Relaxed structures: Pbcn V2C(010) on Fd-3m LuRh2(111)

2 cells of V2C(010) on 2 of LuRh2(111), with [001] along [10-1]; the film is strained by +4.6% and +0.5% in the plane and −1.8% along its normal. The learned potential PET-MAD placed the film on the substrate, for up to three pairs of terminations. DFT then relaxed up to 6 Å on each side of the interface, with the rest of the substrate held and the rest of the film rigid, and the same atoms of each slab alone.

The interface (20 C, 12 Lu, 24 Rh and 40 V atoms), relaxed in r2SCAN+rVV10:
96
Lattice="5.2251 0 0 0 9.0502 0 0 0 38.4" pbc="T T F"
Lu 2.609 1.504 6.591
Lu 5.222 6.029 6.591
Rh 2.607 4.519 6.888
Rh 5.22 9.044 6.888
Lu 0.001 3.01 7.691
Lu 2.613 7.535 7.691
Rh 1.293 0.747 9.076
Rh 3.931 0.742 9.081
Rh 2.618 3.03 9.077
Rh 1.318 5.267 9.081
Rh 3.906 5.272 9.076
Rh 0.005 7.555 9.077
Lu 0 3.016 10.784
Lu 2.612 7.541 10.784
Rh 2.613 1.51 11.201
Rh 0 6.035 11.201
Lu 0 0 11.762
Lu 2.613 4.525 11.762
Rh 3.875 2.249 13.335
Rh 5.219 4.513 13.334
Rh 3.939 6.766 13.32
Rh 2.598 9.044 13.323
Rh 1.275 2.225 13.389
Rh 1.314 6.754 13.379
Lu 2.58 4.472 14.917
Lu 5.218 9.005 14.957
Rh 2.766 7.567 15.43
Rh 5.088 3.007 15.461
Lu 2.603 1.351 16.202
Lu 5.141 5.964 16.302
Rh 2.579 5.89 17.392
Rh 1.135 8.119 17.4
Rh 1.325 3.622 17.455
Rh 5.135 1.469 17.607
Rh 3.891 3.71 17.88
Rh 3.717 8.261 17.943
C 3.897 1.016 19.205
C 3.878 5.61 19.16
V 2.226 2.199 19.271
V 0.402 4.583 19.393
V 2.171 6.936 19.489
V 0.397 8.944 19.507
V 4.815 2.329 20.521
V 2.959 4.471 20.524
V 4.754 6.806 20.582
C 1.299 1.17 20.694
C 1.286 5.683 20.733
V 2.985 9.033 20.657
C 3.903 3.408 22.017
V 0.35 0.049 22.14
V 2.214 2.283 22.079
V 0.35 4.548 22.112
V 2.222 6.772 22.145
C 3.911 7.922 22.093
V 2.96 0.024 23.449
V 4.809 2.258 23.413
V 2.985 4.544 23.424
V 4.832 6.777 23.438
C 1.285 3.4 23.467
C 1.281 7.931 23.481
C 3.897 1.141 24.863
V 2.212 2.283 24.898
V 0.356 4.522 24.898
C 3.897 5.666 24.863
V 2.212 6.809 24.898
V 0.356 9.048 24.898
V 4.826 2.28 26.24
V 2.967 4.521 26.234
V 4.826 6.805 26.24
V 2.967 9.046 26.234
C 1.284 1.14 26.273
C 1.284 5.665 26.273
V 0.36 0.019 27.703
V 2.208 2.259 27.702
C 3.897 3.401 27.66
V 0.36 4.544 27.703
V 2.208 6.784 27.702
C 3.897 7.926 27.66
V 2.97 0.039 29.029
V 4.824 2.237 29.027
V 2.97 4.564 29.029
V 4.824 6.762 29.027
C 1.284 3.4 29.054
C 1.284 7.925 29.054
C 3.898 1.136 30.491
V 2.234 2.363 30.539
V 0.334 4.435 30.539
C 3.898 5.661 30.491
V 2.234 6.888 30.539
V 0.334 8.96 30.539
V 4.951 2.281 31.696
V 2.844 4.514 31.693
V 4.951 6.806 31.696
V 2.844 9.04 31.693
C 1.285 1.137 31.832
C 1.285 5.662 31.832

The strained slab of Pbcn V2C(010) alone (20 C and 40 V atoms), relaxed in r2SCAN+rVV10:
60
Lattice="5.2251 0 0 0 9.0502 0 0 0 25.6" pbc="T T F"
C 3.857 1.132 6.614
C 3.857 5.657 6.614
V 2.27 2.28 6.672
V 0.22 4.509 6.673
V 2.27 6.805 6.672
V 0.22 9.034 6.673
V 4.817 2.345 7.839
V 2.897 4.444 7.839
V 4.817 6.871 7.839
V 2.897 8.969 7.839
C 1.245 1.133 7.873
C 1.245 5.658 7.873
V 0.321 0.023 9.333
V 2.169 2.242 9.333
C 3.858 3.395 9.321
V 0.321 4.548 9.333
V 2.169 6.767 9.333
C 3.858 7.92 9.321
V 2.928 0.01 10.672
V 4.787 2.257 10.673
C 1.246 3.395 10.7
V 2.928 4.535 10.672
V 4.787 6.782 10.673
C 1.246 7.92 10.7
C 3.858 1.133 12.096
V 2.174 2.276 12.13
V 0.318 4.515 12.13
C 3.858 5.658 12.096
V 2.174 6.801 12.13
V 0.318 9.04 12.13
C 1.246 1.133 13.505
V 4.788 2.272 13.472
V 2.929 4.513 13.466
C 1.246 5.658 13.505
V 4.788 6.797 13.472
V 2.929 9.039 13.466
V 0.322 0.011 14.935
V 2.169 2.251 14.934
C 3.858 3.393 14.892
V 0.322 4.536 14.935
V 2.169 6.776 14.934
C 3.858 7.918 14.892
V 2.931 0.032 16.261
V 4.786 2.23 16.259
C 1.245 3.392 16.286
V 2.931 4.557 16.261
V 4.786 6.755 16.259
C 1.245 7.917 16.286
C 3.86 1.129 17.723
C 3.86 5.654 17.723
V 2.196 2.356 17.771
V 0.295 4.427 17.771
V 2.196 6.881 17.771
V 0.295 8.952 17.771
V 4.912 2.274 18.928
V 2.805 4.507 18.925
V 4.912 6.799 18.928
V 2.805 9.032 18.925
C 1.247 1.129 19.064
C 1.247 5.654 19.064

The interface (20 C, 12 Lu, 24 Rh and 40 V atoms), relaxed in r2SCAN+rVV10:
96
Lattice="5.2251 0 0 0 9.0502 0 0 0 38.4" pbc="T T F"
Lu 2.609 1.504 6.563
Lu 5.222 6.029 6.563
Rh 2.607 4.519 6.859
Rh 5.22 9.044 6.859
Lu 0.001 3.01 7.663
Lu 2.613 7.535 7.663
Rh 1.293 0.747 9.048
Rh 2.618 3.03 9.049
Rh 3.906 5.272 9.048
Rh 0.005 7.555 9.049
Rh 3.931 0.742 9.052
Rh 1.318 5.267 9.052
Lu 0 3.016 10.756
Lu 2.612 7.541 10.756
Rh 2.613 1.51 11.173
Rh 0 6.035 11.173
Lu 0 0 11.734
Lu 2.613 4.525 11.734
Rh 0.066 4.532 13.249
Rh 2.682 0.013 13.329
Rh 3.938 2.269 13.289
Rh 4.014 6.796 13.322
Rh 1.34 2.258 13.375
Rh 1.39 6.779 13.359
Lu 2.68 4.538 14.884
Lu 0.143 9.021 14.871
Rh 5.075 3.16 15.411
Rh 2.851 7.544 15.471
Lu 0.063 5.925 16.152
Lu 2.863 1.428 16.291
Rh 0.283 1.458 17.246
Rh 1.687 3.673 17.217
Rh 1.206 8.102 17.344
Rh 2.763 6.119 17.696
Rh 4.36 3.928 17.994
Rh 3.898 8.466 18.005
C 3.607 5.304 19.323
V 0.067 6.41 19.278
C 3.472 0.847 19.366
V 1.785 4.4 19.44
V 5.169 1.912 19.494
V 1.668 9.024 19.458
C 0.952 3.12 20.744
V 2.65 6.511 20.691
C 0.932 7.609 20.668
V 4.446 8.717 20.74
V 2.636 1.99 20.753
V 4.487 4.255 20.796
V 0.032 1.94 22.116
V 1.903 4.24 22.136
V 0.044 6.451 22.061
C 3.562 7.592 22.127
V 1.856 8.735 22.12
C 3.574 3.09 22.16
C 0.965 0.819 23.521
C 0.963 5.362 23.517
V 2.665 1.96 23.572
V 4.508 4.205 23.583
V 2.665 6.488 23.559
V 4.494 8.722 23.562
C 3.583 0.824 24.946
V 0.07 1.968 24.889
V 1.871 4.207 24.891
C 3.583 5.349 24.946
V 0.07 6.493 24.889
V 1.871 8.732 24.891
C 0.972 3.087 26.338
C 0.972 7.612 26.338
V 2.656 1.944 26.372
V 4.512 4.23 26.372
V 2.656 6.469 26.372
V 4.512 8.755 26.372
V 0.048 1.949 27.698
C 3.585 3.086 27.747
V 1.897 4.221 27.7
V 0.048 6.474 27.698
C 3.585 7.611 27.747
V 1.897 8.746 27.7
C 0.974 0.822 29.101
C 0.974 5.347 29.101
V 2.666 1.957 29.169
V 4.506 4.216 29.165
V 2.666 6.482 29.169
V 4.506 8.741 29.165
V 0.075 1.931 30.542
V 1.868 4.235 30.539
V 0.075 6.456 30.542
V 1.868 8.76 30.539
C 3.586 0.818 30.599
C 3.586 5.343 30.599
V 2.653 2.152 31.76
V 4.512 4.003 31.764
V 2.653 6.678 31.76
V 4.512 8.528 31.764
C 0.972 3.085 31.95
C 0.972 7.61 31.95

The strained slab of Pbcn V2C(010) alone (20 C and 40 V atoms), relaxed in r2SCAN+rVV10:
60
Lattice="5.2251 0 0 0 9.0502 0 0 0 25.92" pbc="T T F"
C 3.933 1.026 6.713
C 3.933 5.551 6.713
V 2.298 0.062 6.849
V 0.342 1.991 6.849
V 2.298 4.588 6.849
V 0.342 6.516 6.849
C 1.32 3.289 7.997
C 1.32 7.814 7.997
V 3.01 2.176 8.078
V 4.855 4.402 8.078
V 3.01 6.702 8.078
V 4.855 8.927 8.078
V 0.415 2.147 9.422
V 2.225 4.432 9.423
V 0.415 6.672 9.422
V 2.225 8.957 9.423
C 3.933 3.289 9.485
C 3.933 7.814 9.485
C 1.32 1.027 10.849
C 1.32 5.552 10.849
V 3.015 2.166 10.891
V 4.85 4.413 10.891
V 3.015 6.691 10.891
V 4.85 8.938 10.891
V 0.42 2.17 12.216
V 2.22 4.41 12.218
V 0.42 6.695 12.216
V 2.22 8.935 12.218
C 3.933 1.026 12.272
C 3.933 5.551 12.272
V 3.006 2.147 13.699
C 1.321 3.29 13.664
V 4.862 4.433 13.699
V 3.006 6.672 13.699
C 1.321 7.815 13.664
V 4.862 8.958 13.699
V 0.397 2.151 15.025
V 2.247 4.424 15.026
V 0.397 6.677 15.025
V 2.247 8.949 15.026
C 3.934 3.288 15.073
C 3.934 7.814 15.073
C 1.323 1.024 16.428
C 1.323 5.549 16.428
V 3.016 2.159 16.495
V 4.855 4.418 16.492
V 3.016 6.684 16.495
V 4.855 8.943 16.492
C 3.935 1.02 17.926
V 0.425 2.133 17.869
V 2.218 4.438 17.866
C 3.935 5.545 17.926
V 0.425 6.658 17.869
V 2.218 8.963 17.866
V 3.002 2.355 19.087
V 4.861 4.206 19.091
V 3.002 6.88 19.087
V 4.861 8.731 19.091
C 1.321 3.287 19.276
C 1.321 7.812 19.276

The interface (20 C, 12 Lu, 24 Rh and 40 V atoms), relaxed in r2SCAN+rVV10:
96
Lattice="5.2251 0 0 0 9.0502 0 0 0 38.4" pbc="T T F"
Rh 1.294 0.748 6.661
Rh 3.933 0.746 6.661
Rh 2.613 3.035 6.663
Rh 1.32 5.271 6.661
Rh 3.906 5.273 6.661
Rh 0 7.56 6.663
Lu 5.224 3.014 7.849
Lu 2.611 7.539 7.849
Rh 2.613 1.508 8.713
Rh 0.001 6.034 8.713
Lu 2.612 4.523 9.137
Lu 0 9.048 9.137
Rh 1.299 2.268 10.799
Rh 3.933 2.27 10.793
Rh 0.001 4.514 10.796
Rh 1.32 6.795 10.793
Rh 3.911 6.793 10.799
Rh 2.614 9.04 10.796
Lu 0 0 12.395
Lu 2.613 4.525 12.395
Rh 0.046 2.972 12.936
Rh 2.62 7.556 12.971
Lu 2.623 1.503 13.322
Lu 5.202 6.057 13.448
Rh 3.994 3.91 14.939
Rh 1.407 3.757 14.987
Rh 1.123 8.335 14.951
Rh 5.21 1.542 15.096
Rh 2.456 6.079 15.161
Rh 3.777 8.362 15.159
Lu 2.747 1.545 16.413
Lu 4.745 6.149 16.691
Rh 2.798 4.351 17.287
Lu 0.327 3.155 17.422
Lu 1.893 7.642 17.443
Rh 4.673 0.32 17.871
C 0.352 6.358 19.075
C 0.108 1.722 19.254
V 3.564 2.873 19.334
V 1.944 5.199 19.274
V 3.993 7.566 19.325
V 1.849 0.706 19.37
V 4.584 5.108 20.399
V 1.056 2.966 20.548
V 1.264 7.504 20.543
V 4.454 0.615 20.64
C 2.947 6.327 20.563
C 2.762 1.782 20.719
C 0.229 4.098 21.983
V 1.945 5.223 22.029
C 0.231 8.547 22.015
V 1.885 0.663 22.093
V 3.772 2.919 22.055
V 3.78 7.407 22.069
V 4.534 0.659 23.405
V 1.15 2.938 23.381
C 2.85 4.069 23.409
V 4.54 5.217 23.356
V 1.171 7.421 23.374
C 2.85 8.568 23.427
V 1.926 0.652 24.842
C 0.241 1.795 24.807
V 3.782 2.938 24.842
V 1.926 5.177 24.842
C 0.241 6.32 24.807
V 3.782 7.463 24.842
V 4.537 0.651 26.178
C 2.854 1.795 26.217
V 1.171 2.935 26.184
V 4.537 5.176 26.178
C 2.854 6.32 26.217
V 1.171 7.46 26.184
V 1.93 0.673 27.647
V 3.778 2.913 27.646
C 0.241 4.056 27.604
V 1.93 5.199 27.647
V 3.778 7.438 27.646
C 0.241 8.581 27.604
V 4.539 0.694 28.973
V 1.169 2.892 28.971
C 2.853 4.054 28.997
V 4.539 5.219 28.973
V 1.169 7.417 28.971
C 2.853 8.58 28.997
C 0.243 1.791 30.435
C 0.243 6.316 30.435
V 1.903 0.564 30.483
V 3.804 3.018 30.483
V 1.903 5.09 30.483
V 3.804 7.543 30.483
V 4.414 0.644 31.637
V 1.295 2.936 31.64
V 4.414 5.169 31.637
V 1.295 7.461 31.64
C 2.855 1.792 31.776
C 2.855 6.317 31.776
